Relaxed structures from a DFT study of GaEt3 adsorbed on bare C54-TiSi2(001)

They can include metastable forms and reference structures, such as a clean host or a free molecule. Learned potentials proposed many of the starting structures, and made any amorphous part.

A slab (C6GaH15Si64Ti32), relaxed in r2SCAN+rVV10 with the first 48 atoms held:
118
Lattice="12.5473 0 0 -1.763 12.492 0 0 0 27" pbc="T T F"
Si 4.962 0.254 5
Ti 2.242 0.781 5
Si 12.07 1.307 5
Si 9.447 1.816 5
Ti 6.727 2.342 5
Si 4.008 2.869 5
Si 1.384 3.377 5
Ti 11.212 3.904 5
Si 8.493 4.43 5
Si 5.869 4.939 5
Ti 3.15 5.465 5
Si 0.43 5.992 5
Si 10.354 6.5 5
Ti 7.635 7.027 5
Si 4.915 7.553 5
Si 2.292 8.062 5
Ti -0.428 8.588 5
Si 9.4 9.115 5
Si 6.776 9.623 5
Ti 4.057 10.15 5
Si 1.337 10.676 5
Si -1.286 11.184 5
Ti 8.542 11.711 5
Si 5.822 12.238 5
Ti 0 0 7.127
Si 9.828 0.527 7.127
Si 7.204 1.035 7.127
Ti 4.485 1.562 7.127
Si 1.765 2.088 7.127
Si 11.689 2.596 7.127
Ti 8.97 3.123 7.127
Si 6.25 3.65 7.127
Si 3.627 4.158 7.127
Ti 0.907 4.684 7.127
Si 10.735 5.211 7.127
Si 8.112 5.719 7.127
Ti 5.392 6.246 7.127
Si 2.673 6.773 7.127
Si 0.049 7.281 7.127
Ti 9.877 7.808 7.127
Si 7.157 8.334 7.127
Si 4.534 8.842 7.127
Ti 1.815 9.369 7.127
Si -0.905 9.896 7.127
Si 9.019 10.404 7.127
Ti 6.299 10.931 7.127
Si 3.58 11.457 7.127
Si 0.956 11.965 7.127
Si 9.888 4.183 9.248
Ti 11.661 6.249 9.236
Ti 8.081 9.367 9.245
Ti 4.522 12.484 9.24
Si 3.549 0.553 9.256
Si 0.905 1.083 9.297
Ti 10.748 1.561 9.342
Si 8.062 2.054 9.253
Si 5.422 2.544 9.305
Ti 2.698 3.127 9.275
Si -0.035 3.677 9.34
Ti 7.183 4.681 9.348
Si 4.484 5.168 9.26
Si 1.841 5.706 9.311
Si 8.931 6.824 9.285
Si 6.3 7.311 9.258
Ti 3.608 7.806 9.33
Si 0.895 8.305 9.276
Si 10.819 8.799 9.285
Si 5.355 9.937 9.284
Si 2.726 10.429 9.258
Ti 0.021 10.931 9.332
Si 9.883 11.419 9.256
Si 7.244 11.916 9.286
Si 3.23 1.796 11.338
Si 4.14 6.304 11.347
Si 11.244 0.022 11.372
Ti 8.581 0.728 11.381
Si 10.216 3.074 11.358
Si 7.688 3.155 11.383
Si -0.475 5.052 11.433
Ti 9.325 5.492 11.379
Si 6.676 6.21 11.395
Si 11.147 7.463 11.407
Ti 5.771 8.631 11.384
Si 3.1 9.318 11.382
Si 0.568 9.473 11.383
Ti 10.406 10.106 11.399
Ti 2.204 11.747 11.387
Si -0.518 12.393 11.399
Si 5.868 1.157 11.453
Ti 5.046 3.869 11.453
Si 2.294 4.368 11.462
Ti 1.389 6.998 11.468
Si 8.517 8.178 11.462
Si 7.667 10.541 11.469
Si 4.924 11.284 11.454
Ti 0.464 2.412 11.561
H 12.019 1.975 13.284
H 5.28 2.928 13.402
H 0.59 6.807 13.487
H 2.425 6.823 13.505
Ga 1.861 3.637 13.819
H 4.619 4.572 13.808
C 0.209 2.368 14.029
C 1.503 6.704 14.106
C 4.79 3.548 14.181
H 1.324 0.527 14.39
H 3.602 1.77 14.496
H 12.112 3.055 14.588
C 3.514 2.848 14.656
C 1.48 5.359 14.821
H 1.487 7.567 14.778
C 0.615 1.181 14.903
H 5.568 3.638 14.944
H 12.298 0.571 15.185
H 0.51 5.24 15.317
H 2.23 5.373 15.619
H 3.396 2.993 15.735
H 1.095 1.519 15.824

A slab (C6GaH15Si64Ti32), relaxed in r2SCAN+rVV10 with the first 48 atoms held:
118
Lattice="12.5473 0 0 -1.763 12.492 0 0 0 27" pbc="T T F"
Si 4.962 0.254 5
Ti 2.242 0.781 5
Si 12.07 1.307 5
Si 9.447 1.816 5
Ti 6.727 2.342 5
Si 4.008 2.869 5
Si 1.384 3.377 5
Ti 11.212 3.904 5
Si 8.493 4.43 5
Si 5.869 4.939 5
Ti 3.15 5.465 5
Si 0.43 5.992 5
Si 10.354 6.5 5
Ti 7.635 7.027 5
Si 4.915 7.553 5
Si 2.292 8.062 5
Ti -0.428 8.588 5
Si 9.4 9.115 5
Si 6.776 9.623 5
Ti 4.057 10.15 5
Si 1.337 10.676 5
Si -1.286 11.184 5
Ti 8.542 11.711 5
Si 5.822 12.238 5
Ti 0 0 7.127
Si 9.828 0.527 7.127
Si 7.204 1.035 7.127
Ti 4.485 1.562 7.127
Si 1.765 2.088 7.127
Si 11.689 2.596 7.127
Ti 8.97 3.123 7.127
Si 6.25 3.65 7.127
Si 3.627 4.158 7.127
Ti 0.907 4.684 7.127
Si 10.735 5.211 7.127
Si 8.112 5.719 7.127
Ti 5.392 6.246 7.127
Si 2.673 6.773 7.127
Si 0.049 7.281 7.127
Ti 9.877 7.808 7.127
Si 7.157 8.334 7.127
Si 4.534 8.842 7.127
Ti 1.815 9.369 7.127
Si -0.905 9.896 7.127
Si 9.019 10.404 7.127
Ti 6.299 10.931 7.127
Si 3.58 11.457 7.127
Si 0.956 11.965 7.127
Ti 11.661 6.251 9.235
Ti 8.078 9.367 9.244
Ti 4.525 12.484 9.239
Si 3.547 0.548 9.256
Si 0.91 1.072 9.313
Ti 10.75 1.56 9.341
Si 8.062 2.056 9.252
Si 5.419 2.544 9.305
Ti 2.697 3.128 9.29
Si 9.894 4.18 9.25
Ti 7.182 4.682 9.347
Si 4.482 5.176 9.259
Si 1.837 5.707 9.315
Si 8.932 6.824 9.286
Si 6.3 7.311 9.257
Ti 3.606 7.808 9.326
Si 0.889 8.316 9.278
Si 10.819 8.804 9.283
Si 5.353 9.936 9.283
Si 2.729 10.43 9.259
Ti 0.021 10.926 9.301
Si 9.88 11.417 9.255
Si 7.247 11.916 9.284
Si -0.034 3.672 9.355
Si 3.235 1.78 11.338
Si 4.139 6.314 11.347
Si 11.245 0.026 11.366
Ti 8.579 0.729 11.379
Si 10.199 3.061 11.359
Si 7.672 3.153 11.383
Ti 5.044 3.874 11.449
Si -0.467 5.069 11.436
Ti 9.34 5.495 11.379
Si 6.682 6.213 11.393
Si 11.155 7.48 11.397
Ti 5.771 8.631 11.383
Si 3.088 9.308 11.38
Si 0.548 9.514 11.382
Ti 10.398 10.106 11.407
Si 4.925 11.275 11.449
Ti 2.211 11.747 11.397
Si -0.495 12.318 11.392
Si 5.875 1.155 11.454
Si 2.278 4.4 11.476
Ti 1.388 7.02 11.465
Si 8.515 8.172 11.457
Si 7.661 10.55 11.463
Ti 0.465 2.375 11.618
H 5.197 2.905 13.392
H 0.609 1.353 13.477
H 11.915 2.654 13.457
H 0.573 7.018 13.459
H 2.391 6.834 13.579
Ga 1.855 3.769 13.842
H 4.725 4.62 13.775
C 0.337 2.343 13.909
C 1.43 6.786 14.124
C 4.817 3.595 14.173
H 3.525 1.95 14.695
C 3.506 3.044 14.733
C 1.192 5.428 14.78
H 1.455 7.626 14.824
H 5.638 3.631 14.895
H 0.119 5.313 14.971
C 0.08 2.104 15.395
H 11.846 1.355 15.556
H 3.417 3.319 15.79
H 1.684 5.41 15.758
H 0.985 1.752 15.894
H -0.234 3.025 15.891

A slab (C6GaH15Si64Ti32), relaxed in r2SCAN+rVV10 with the first 48 atoms held:
118
Lattice="12.5473 0 0 -1.763 12.492 0 0 0 27" pbc="T T F"
Si 4.962 0.254 5
Ti 2.242 0.781 5
Si 12.07 1.307 5
Si 9.447 1.816 5
Ti 6.727 2.342 5
Si 4.008 2.869 5
Si 1.384 3.377 5
Ti 11.212 3.904 5
Si 8.493 4.43 5
Si 5.869 4.939 5
Ti 3.15 5.465 5
Si 0.43 5.992 5
Si 10.354 6.5 5
Ti 7.635 7.027 5
Si 4.915 7.553 5
Si 2.292 8.062 5
Ti -0.428 8.588 5
Si 9.4 9.115 5
Si 6.776 9.623 5
Ti 4.057 10.15 5
Si 1.337 10.676 5
Si -1.286 11.184 5
Ti 8.542 11.711 5
Si 5.822 12.238 5
Ti 0 0 7.127
Si 9.828 0.527 7.127
Si 7.204 1.035 7.127
Ti 4.485 1.562 7.127
Si 1.765 2.088 7.127
Si 11.689 2.596 7.127
Ti 8.97 3.123 7.127
Si 6.25 3.65 7.127
Si 3.627 4.158 7.127
Ti 0.907 4.684 7.127
Si 10.735 5.211 7.127
Si 8.112 5.719 7.127
Ti 5.392 6.246 7.127
Si 2.673 6.773 7.127
Si 0.049 7.281 7.127
Ti 9.877 7.808 7.127
Si 7.157 8.334 7.127
Si 4.534 8.842 7.127
Ti 1.815 9.369 7.127
Si -0.905 9.896 7.127
Si 9.019 10.404 7.127
Ti 6.299 10.931 7.127
Si 3.58 11.457 7.127
Si 0.956 11.965 7.127
Ti 6.267 -0.001 9.241
Ti 2.696 3.122 9.241
Ti -0.872 6.241 9.239
Si 3.544 0.574 9.28
Si 0.896 1.067 9.251
Ti 10.767 1.558 9.313
Si 8.052 2.052 9.277
Si 5.436 2.547 9.285
Si -0.033 3.692 9.283
Si 9.882 4.182 9.254
Ti 7.18 4.673 9.328
Si 4.481 5.166 9.254
Si 1.854 5.667 9.292
Si 8.947 6.797 9.255
Si 6.298 7.295 9.27
Ti 3.601 7.801 9.349
Si 0.889 8.305 9.255
Ti 8.07 9.371 9.288
Si 5.347 9.938 9.296
Si 2.72 10.428 9.254
Ti 0.034 10.93 9.344
Si 9.873 11.403 9.289
Si 7.242 11.948 9.325
Si 10.802 8.815 9.355
Si 11.283 0.093 11.345
Si 8.582 8.014 11.335
Si 5.803 1.198 11.429
Ti 0.392 2.386 11.384
Si 10.28 3.066 11.361
Si 7.738 3.225 11.382
Ti 5.022 3.849 11.397
Si -0.439 5.017 11.436
Ti 9.365 5.493 11.386
Si 6.644 6.147 11.398
Si 4.11 6.261 11.381
Ti 1.427 6.98 11.387
Ti 5.733 8.586 11.398
Si 3.087 9.33 11.391
Si 0.559 9.42 11.366
Si 4.956 11.279 11.431
Ti 2.189 11.746 11.372
Si -0.45 12.481 11.368
Ti 8.571 0.762 11.484
Si 3.144 1.935 11.454
Si 2.286 4.306 11.462
Si 11.272 7.373 11.474
Si 7.599 10.584 11.507
Ti 10.316 10.089 11.628
H 9.635 1.089 13.407
H 10.847 9.127 13.431
H 5.727 9.104 13.488
H -1.493 10.914 13.507
H 8.039 0.211 13.616
C 10.468 10.059 13.908
Ga 8.382 10.277 13.863
C 8.947 0.597 14.12
H 8.017 7.745 14.222
H 5.598 7.592 14.436
C 6.033 8.595 14.431
C 7.542 8.632 14.653
H 8.597 1.406 14.77
C 7.92 11.973 14.853
H 5.496 9.192 15.173
H 8.839 12.383 15.285
C 10.81 9.931 15.39
H -0.661 9.807 15.544
H 7.747 8.605 15.729
H 7.307 11.642 15.7
H 10.31 9.067 15.831
H 10.495 10.816 15.946

A slab (C6GaH15Si64Ti32), relaxed in r2SCAN+rVV10 with the first 48 atoms held:
118
Lattice="12.5473 0 0 -1.763 12.492 0 0 0 27" pbc="T T F"
Si 4.962 0.254 5
Ti 2.242 0.781 5
Si 12.07 1.307 5
Si 9.447 1.816 5
Ti 6.727 2.342 5
Si 4.008 2.869 5
Si 1.384 3.377 5
Ti 11.212 3.904 5
Si 8.493 4.43 5
Si 5.869 4.939 5
Ti 3.15 5.465 5
Si 0.43 5.992 5
Si 10.354 6.5 5
Ti 7.635 7.027 5
Si 4.915 7.553 5
Si 2.292 8.062 5
Ti -0.428 8.588 5
Si 9.4 9.115 5
Si 6.776 9.623 5
Ti 4.057 10.15 5
Si 1.337 10.676 5
Si -1.286 11.184 5
Ti 8.542 11.711 5
Si 5.822 12.238 5
Ti 0 0 7.127
Si 9.828 0.527 7.127
Si 7.204 1.035 7.127
Ti 4.485 1.562 7.127
Si 1.765 2.088 7.127
Si 11.689 2.596 7.127
Ti 8.97 3.123 7.127
Si 6.25 3.65 7.127
Si 3.627 4.158 7.127
Ti 0.907 4.684 7.127
Si 10.735 5.211 7.127
Si 8.112 5.719 7.127
Ti 5.392 6.246 7.127
Si 2.673 6.773 7.127
Si 0.049 7.281 7.127
Ti 9.877 7.808 7.127
Si 7.157 8.334 7.127
Si 4.534 8.842 7.127
Ti 1.815 9.369 7.127
Si -0.905 9.896 7.127
Si 9.019 10.404 7.127
Ti 6.299 10.931 7.127
Si 3.58 11.457 7.127
Si 0.956 11.965 7.127
Ti 6.26 0.008 9.234
Ti 2.686 3.127 9.249
Ti -0.873 6.247 9.246
Si 6.292 7.334 9.233
Ti 8.094 9.373 9.242
Si 3.541 0.591 9.29
Si 0.909 1.07 9.261
Ti 10.763 1.56 9.336
Si 8.062 2.03 9.261
Si 5.437 2.569 9.329
Si -0.047 3.709 9.296
Si 9.873 4.211 9.276
Ti 7.181 4.693 9.313
Si 4.49 5.172 9.293
Si 1.865 5.67 9.294
Si 8.93 6.806 9.332
Ti 3.595 7.816 9.319
Si 0.9 8.297 9.264
Si 10.821 8.785 9.291
Si 5.355 9.945 9.282
Si 2.72 10.434 9.261
Si 9.876 11.423 9.257
Si 7.242 11.918 9.304
Ti 0.027 10.931 9.357
Si 6.651 6.226 11.305
Si 11.294 0.039 11.377
Ti 8.573 0.738 11.447
Si 5.852 1.207 11.433
Ti 0.396 2.399 11.39
Si 10.255 3.068 11.352
Si 7.701 3.203 11.373
Si 4.115 6.373 11.376
Ti 1.428 6.973 11.402
Ti 5.768 8.64 11.393
Si 3.085 9.31 11.395
Si 0.569 9.41 11.394
Ti 10.403 10.093 11.385
Si 4.92 11.267 11.417
Ti 2.194 11.761 11.377
Si -0.502 12.459 11.395
Si 3.182 1.944 11.466
Si 2.318 4.318 11.468
Si -0.477 5.059 11.468
Ti 9.249 5.464 11.531
Si 11.165 7.419 11.458
Si 8.489 8.204 11.464
Si 7.657 10.573 11.451
Ti 5.116 3.932 11.552
H 4.575 4.579 13.399
H 7.824 0.622 13.509
H 9.468 1.438 13.465
H 9.384 6.024 13.511
Ga 7.372 3.964 13.689
C 8.604 1.154 14.093
C 5.393 4.374 14.132
C 8.627 5.535 14.173
H 7.156 7.148 14.234
H 5.471 5.369 14.584
H 4.797 2.358 14.721
H 8.987 0.402 14.79
C 7.993 2.37 14.78
H 9.293 5.023 14.877
C 7.898 6.674 14.883
C 4.81 3.371 15.129
H 8.583 7.46 15.213
H 7.141 2.033 15.376
H 3.781 3.63 15.398
H 8.723 2.776 15.489
H 7.372 6.303 15.766
H 5.397 3.345 16.05

A slab (C6GaH15Si64Ti32), relaxed in r2SCAN+rVV10 with the first 48 atoms held:
118
Lattice="12.5473 0 0 -1.763 12.492 0 0 0 27" pbc="T T F"
Si 4.962 0.254 5
Ti 2.242 0.781 5
Si 12.07 1.307 5
Si 9.447 1.816 5
Ti 6.727 2.342 5
Si 4.008 2.869 5
Si 1.384 3.377 5
Ti 11.212 3.904 5
Si 8.493 4.43 5
Si 5.869 4.939 5
Ti 3.15 5.465 5
Si 0.43 5.992 5
Si 10.354 6.5 5
Ti 7.635 7.027 5
Si 4.915 7.553 5
Si 2.292 8.062 5
Ti -0.428 8.588 5
Si 9.4 9.115 5
Si 6.776 9.623 5
Ti 4.057 10.15 5
Si 1.337 10.676 5
Si -1.286 11.184 5
Ti 8.542 11.711 5
Si 5.822 12.238 5
Ti 0 0 7.127
Si 9.828 0.527 7.127
Si 7.204 1.035 7.127
Ti 4.485 1.562 7.127
Si 1.765 2.088 7.127
Si 11.689 2.596 7.127
Ti 8.97 3.123 7.127
Si 6.25 3.65 7.127
Si 3.627 4.158 7.127
Ti 0.907 4.684 7.127
Si 10.735 5.211 7.127
Si 8.112 5.719 7.127
Ti 5.392 6.246 7.127
Si 2.673 6.773 7.127
Si 0.049 7.281 7.127
Ti 9.877 7.808 7.127
Si 7.157 8.334 7.127
Si 4.534 8.842 7.127
Ti 1.815 9.369 7.127
Si -0.905 9.896 7.127
Si 9.019 10.404 7.127
Ti 6.299 10.931 7.127
Si 3.58 11.457 7.127
Si 0.956 11.965 7.127
Si 0.911 1.069 9.25
Si 8.05 2.066 9.248
Si 1.842 5.715 9.246
Ti 11.66 6.263 9.237
Si 0.907 8.321 9.243
Si 2.743 10.412 9.249
Si 9.871 11.443 9.25
Ti 4.512 12.479 9.223
Si 3.555 0.537 9.253
Ti 10.76 1.574 9.333
Si 5.412 2.553 9.332
Ti 2.666 3.121 9.274
Si -0.057 3.72 9.271
Si 9.862 4.212 9.272
Ti 7.168 4.667 9.342
Si 4.469 5.149 9.286
Si 6.34 7.296 9.334
Ti 3.617 7.802 9.316
Si 10.845 8.807 9.28
Ti 8.102 9.356 9.282
Si 5.377 9.917 9.312
Ti 0.024 10.95 9.324
Si 7.249 11.915 9.285
Si 8.914 6.814 9.353
Si 3.183 1.718 11.334
Si 2.053 4.495 11.33
Si 11.281 0.081 11.38
Ti 8.558 0.738 11.384
Si 5.884 1.144 11.447
Ti 0.358 2.412 11.356
Si 10.18 3.026 11.368
Si 7.57 3.132 11.361
Si -0.473 5.074 11.439
Si 6.446 6 11.407
Si 3.972 6.265 11.389
Ti 1.408 7.035 11.382
Si 11.258 7.49 11.44
Si 3.116 9.278 11.352
Si 0.608 9.469 11.353
Ti 10.539 10.195 11.364
Si 7.664 10.661 11.427
Si 4.92 11.292 11.436
Ti 2.218 11.723 11.379
Si -0.499 12.49 11.398
Ti 9.378 5.475 11.507
Ti 5.778 8.646 11.47
Ti 4.913 3.792 11.594
Si 8.815 8.341 11.573
H 3.654 3.923 13.206
Ga 7.783 6.922 13.22
H 9.869 4.95 13.43
H 4.895 8.038 13.541
C 5.836 3.686 13.611
H 6.053 9.445 13.598
H 6.245 2.731 13.933
H 6.498 4.498 13.9
C 9.187 5.622 14
C 4.418 3.908 14.054
C 5.615 8.6 14.163
H 10.65 7.178 14.425
H 4.251 4.876 14.531
H 8.559 4.915 14.552
H 4.025 3.104 14.679
C 6.705 7.687 14.701
H 4.999 9.079 14.93
C 10.059 6.432 14.96
H 6.272 6.865 15.279
H 7.371 8.241 15.367
H 10.755 5.785 15.504
H 9.449 6.952 15.701

A slab (C6GaH15Si64Ti32), relaxed in r2SCAN+rVV10 with the first 48 atoms held:
118
Lattice="12.5473 0 0 -1.763 12.492 0 0 0 27" pbc="T T F"
Si 4.962 0.254 5
Ti 2.242 0.781 5
Si 12.07 1.307 5
Si 9.447 1.816 5
Ti 6.727 2.342 5
Si 4.008 2.869 5
Si 1.384 3.377 5
Ti 11.212 3.904 5
Si 8.493 4.43 5
Si 5.869 4.939 5
Ti 3.15 5.465 5
Si 0.43 5.992 5
Si 10.354 6.5 5
Ti 7.635 7.027 5
Si 4.915 7.553 5
Si 2.292 8.062 5
Ti -0.428 8.588 5
Si 9.4 9.115 5
Si 6.776 9.623 5
Ti 4.057 10.15 5
Si 1.337 10.676 5
Si -1.286 11.184 5
Ti 8.542 11.711 5
Si 5.822 12.238 5
Ti 0 0 7.127
Si 9.828 0.527 7.127
Si 7.204 1.035 7.127
Ti 4.485 1.562 7.127
Si 1.765 2.088 7.127
Si 11.689 2.596 7.127
Ti 8.97 3.123 7.127
Si 6.25 3.65 7.127
Si 3.627 4.158 7.127
Ti 0.907 4.684 7.127
Si 10.735 5.211 7.127
Si 8.112 5.719 7.127
Ti 5.392 6.246 7.127
Si 2.673 6.773 7.127
Si 0.049 7.281 7.127
Ti 9.877 7.808 7.127
Si 7.157 8.334 7.127
Si 4.534 8.842 7.127
Ti 1.815 9.369 7.127
Si -0.905 9.896 7.127
Si 9.019 10.404 7.127
Ti 6.299 10.931 7.127
Si 3.58 11.457 7.127
Si 0.956 11.965 7.127
Ti 10.76 1.565 9.237
Ti 7.185 4.697 9.249
Ti 3.606 7.803 9.241
Si 10.777 8.894 9.246
Ti 0.016 10.921 9.232
Ti 6.232 0.012 9.349
Si 3.515 0.474 9.252
Si 0.93 0.988 9.295
Si 8.008 2.138 9.323
Si 5.443 2.637 9.303
Si 0.032 3.601 9.252
Si 9.943 4.111 9.276
Si 4.475 5.239 9.316
Si 1.834 5.714 9.261
Ti -0.87 6.256 9.321
Si 8.976 6.764 9.252
Si 6.34 7.25 9.278
Si 0.874 8.382 9.295
Ti 8.082 9.386 9.333
Si 5.388 9.879 9.254
Si 2.756 10.343 9.268
Si 9.82 11.519 9.273
Si 7.188 12.025 9.267
Ti 2.724 3.072 9.435
Si -0.261 4.775 11.346
Ti 2.253 11.58 11.348
Si 11.134 0.318 11.427
Ti 8.412 0.843 11.448
Si 5.292 1.367 11.358
Ti 0.411 2.295 11.423
Si 10.314 2.741 11.45
Si 7.932 3.636 11.434
Si 2.264 4.654 11.384
Ti 9.669 5.503 11.356
Si 6.863 6.03 11.394
Ti 1.3 7.06 11.383
Si 11.197 7.812 11.372
Si 8.674 7.898 11.386
Ti 5.958 8.576 11.387
Ti 10.215 10.212 11.38
Si 7.542 10.903 11.385
Si 4.999 10.981 11.355
Si -0.437 12.1 11.435
Ti 5.056 4.042 11.478
Si 4.07 6.637 11.472
Si 3.208 8.981 11.469
Si 0.371 9.715 11.452
Si 2.913 1.456 11.793
Ga 6.642 2.431 13.085
H 0.745 3.063 13.506
H 8.555 0.511 13.564
H 0.548 1.279 13.721
C 2.635 1.961 13.651
H 4.937 4.41 13.725
H 3.175 2.887 13.861
C 1.158 2.153 13.988
C 7.784 1.109 14.098
H 3.072 1.182 14.286
C 5.657 3.747 14.251
H 4.55 12.006 14.263
H 7.261 5.211 14.373
H 8.391 1.747 14.749
C 6.922 0.147 14.913
H 5.027 3.154 14.92
C 6.625 4.624 15.04
H 0.975 2.333 15.051
H 5.766 11.98 15.54
H 6.241 0.694 15.57
H 7.28 4.015 15.669
H 6.095 5.322 15.695

A slab (C6GaH15Si64Ti32), relaxed in r2SCAN+rVV10 with the first 48 atoms held:
118
Lattice="12.5473 0 0 -1.763 12.492 0 0 0 27" pbc="T T F"
Si 4.962 0.254 5
Ti 2.242 0.781 5
Si 12.07 1.307 5
Si 9.447 1.816 5
Ti 6.727 2.342 5
Si 4.008 2.869 5
Si 1.384 3.377 5
Ti 11.212 3.904 5
Si 8.493 4.43 5
Si 5.869 4.939 5
Ti 3.15 5.465 5
Si 0.43 5.992 5
Si 10.354 6.5 5
Ti 7.635 7.027 5
Si 4.915 7.553 5
Si 2.292 8.062 5
Ti -0.428 8.588 5
Si 9.4 9.115 5
Si 6.776 9.623 5
Ti 4.057 10.15 5
Si 1.337 10.676 5
Si -1.286 11.184 5
Ti 8.542 11.711 5
Si 5.822 12.238 5
Ti 0 0 7.127
Si 9.828 0.527 7.127
Si 7.204 1.035 7.127
Ti 4.485 1.562 7.127
Si 1.765 2.088 7.127
Si 11.689 2.596 7.127
Ti 8.97 3.123 7.127
Si 6.25 3.65 7.127
Si 3.627 4.158 7.127
Ti 0.907 4.684 7.127
Si 10.735 5.211 7.127
Si 8.112 5.719 7.127
Ti 5.392 6.246 7.127
Si 2.673 6.773 7.127
Si 0.049 7.281 7.127
Ti 9.877 7.808 7.127
Si 7.157 8.334 7.127
Si 4.534 8.842 7.127
Ti 1.815 9.369 7.127
Si -0.905 9.896 7.127
Si 9.019 10.404 7.127
Ti 6.299 10.931 7.127
Si 3.58 11.457 7.127
Si 0.956 11.965 7.127
Si 0.916 1.057 9.245
Ti 2.686 3.131 9.235
Si 6.305 7.311 9.227
Ti 3.594 7.804 9.243
Ti 8.101 9.373 9.236
Ti 6.277 0.005 9.31
Si 8.032 2.093 9.291
Si 5.409 2.601 9.292
Si -0.042 3.687 9.275
Si 9.892 4.19 9.264
Si 4.449 5.234 9.278
Si 1.842 5.682 9.281
Ti 11.658 6.244 9.25
Si 8.938 6.817 9.278
Si 0.907 8.288 9.264
Si 10.835 8.812 9.275
Si 5.354 9.912 9.279
Si 2.75 10.397 9.343
Ti 0.041 10.92 9.345
Si 9.883 11.427 9.252
Si 7.244 11.915 9.292
Si 3.556 0.565 9.355
Ti 10.739 1.574 9.352
Ti 7.187 4.671 9.388
Si 6.675 6.204 11.296
Si 11.28 0.045 11.367
Ti 8.615 0.763 11.385
Si 5.871 1.387 11.44
Ti 0.351 2.354 11.372
Si 10.135 3.076 11.397
Ti 4.863 3.937 11.431
Si 2.164 4.322 11.411
Si -0.438 4.949 11.412
Ti 9.41 5.559 11.382
Si 4.083 6.529 11.378
Ti 1.4 6.952 11.414
Si 11.244 7.526 11.41
Si 8.563 8.182 11.429
Ti 5.83 8.597 11.402
Si 3.209 9.059 11.439
Si 0.61 9.406 11.385
Ti 10.43 10.129 11.383
Si 7.646 10.56 11.443
Si -0.472 12.449 11.351
Si 3.106 1.964 11.473
Si 5.017 11.179 11.463
Ti 2.318 11.757 11.532
Si 7.633 3.241 11.677
H 5.396 4.799 13.447
H 1.321 11.543 13.389
Ga 4.058 12.353 13.434
C 7.357 3.82 13.528
H 8.586 1.193 13.643
H 5.33 3.006 13.699
H 7.84 4.797 13.691
C 5.886 3.929 13.928
H 7.091 11.949 13.996
C 2.192 11.731 14.058
H 7.874 3.119 14.19
C 8.497 0.401 14.414
H 2.717 9.643 14.406
H 3.623 0.114 14.627
C 7.062 0.288 14.919
H 5.735 4.114 14.994
C 2.35 10.508 14.963
H 9.21 0.706 15.187
H 6.737 1.22 15.395
H 1.401 10.224 15.428
H 5.229 11.998 15.68
H 3.062 10.706 15.769

A slab (C6GaH15Si64Ti32), relaxed in rev-vdW-DF2 with the first 48 atoms held:
118
Lattice="12.6175 0 0 -1.7729 12.5619 0 0 0 27.1512" pbc="T T F"
Si 4.99 0.255 5.028
Ti 2.255 0.785 5.028
Si 12.138 1.314 5.028
Si 9.5 1.826 5.028
Ti 6.765 2.355 5.028
Si 4.03 2.885 5.028
Si 1.392 3.396 5.028
Ti 11.275 3.926 5.028
Si 8.541 4.455 5.028
Si 5.902 4.967 5.028
Ti 3.168 5.496 5.028
Si 0.432 6.026 5.028
Si 10.412 6.536 5.028
Ti 7.678 7.066 5.028
Si 4.942 7.595 5.028
Si 2.305 8.107 5.028
Ti -0.43 8.636 5.028
Si 9.453 9.166 5.028
Si 6.814 9.677 5.028
Ti 4.08 10.207 5.028
Si 1.344 10.736 5.028
Si -1.293 11.247 5.028
Ti 8.59 11.777 5.028
Si 5.855 12.306 5.028
Ti 0 0 7.167
Si 9.883 0.53 7.167
Si 7.244 1.041 7.167
Ti 4.51 1.571 7.167
Si 1.775 2.1 7.167
Si 11.755 2.611 7.167
Ti 9.02 3.141 7.167
Si 6.285 3.67 7.167
Si 3.647 4.181 7.167
Ti 0.912 4.71 7.167
Si 10.795 5.24 7.167
Si 8.157 5.751 7.167
Ti 5.422 6.281 7.167
Si 2.688 6.811 7.167
Si 0.049 7.322 7.167
Ti 9.932 7.852 7.167
Si 7.197 8.381 7.167
Si 4.559 8.892 7.167
Ti 1.825 9.421 7.167
Si -0.91 9.951 7.167
Si 9.069 10.462 7.167
Ti 6.334 10.992 7.167
Si 3.6 11.521 7.167
Si 0.961 12.032 7.167
Si 3.575 0.552 9.307
Si 8.11 2.075 9.306
Ti 2.716 3.143 9.327
Si 9.938 4.202 9.301
Si 4.515 5.203 9.313
Ti 11.725 6.285 9.289
Si 8.987 6.861 9.332
Si 6.331 7.345 9.311
Si 0.903 8.361 9.33
Si 10.87 8.854 9.335
Ti 8.125 9.422 9.298
Si 5.39 9.99 9.334
Si 2.737 10.48 9.312
Si 9.941 11.49 9.307
Si 7.276 11.986 9.335
Ti 4.547 12.554 9.293
Si 0.906 1.081 9.354
Ti 10.806 1.573 9.386
Si 5.447 2.562 9.354
Si -0.026 3.691 9.388
Ti 7.223 4.709 9.39
Si 1.841 5.74 9.356
Ti 3.626 7.849 9.374
Ti 0.021 10.991 9.37
Si 11.3 0.045 11.433
Ti 8.622 0.744 11.433
Si 3.235 1.793 11.407
Si 10.276 3.08 11.428
Si 7.721 3.197 11.45
Ti 9.394 5.527 11.432
Si 4.147 6.353 11.415
Ti 5.805 8.668 11.438
Ti 2.224 11.805 11.443
Si 5.89 1.172 11.515
Ti 5.059 3.894 11.502
Si 2.285 4.398 11.52
Si -0.455 5.063 11.489
Si 6.716 6.221 11.458
Ti 1.391 7.042 11.511
Si 11.216 7.524 11.47
Si 8.571 8.214 11.523
Si 3.111 9.343 11.451
Si 0.55 9.548 11.454
Ti 10.452 10.173 11.454
Si 7.682 10.612 11.531
Si 4.97 11.335 11.516
Si -0.511 12.432 11.466
Ti 0.476 2.413 11.612
H 12.096 1.923 13.312
H 5.273 2.943 13.447
H 0.581 6.893 13.514
H 2.426 6.815 13.601
H 4.627 4.615 13.836
Ga 1.828 3.66 13.892
C 0.2 2.328 14.081
C 4.793 3.586 14.227
C 1.472 6.733 14.172
H 1.364 0.504 14.438
H 3.589 1.815 14.585
H 12.144 2.998 14.642
C 3.515 2.905 14.73
C 0.623 1.138 14.949
C 1.336 5.382 14.873
H 1.467 7.598 14.856
H 5.586 3.684 14.987
H 12.381 0.495 15.206
H 0.3 5.27 15.238
H 3.405 3.073 15.815
H 1.984 5.376 15.767
H 1.076 1.478 15.892
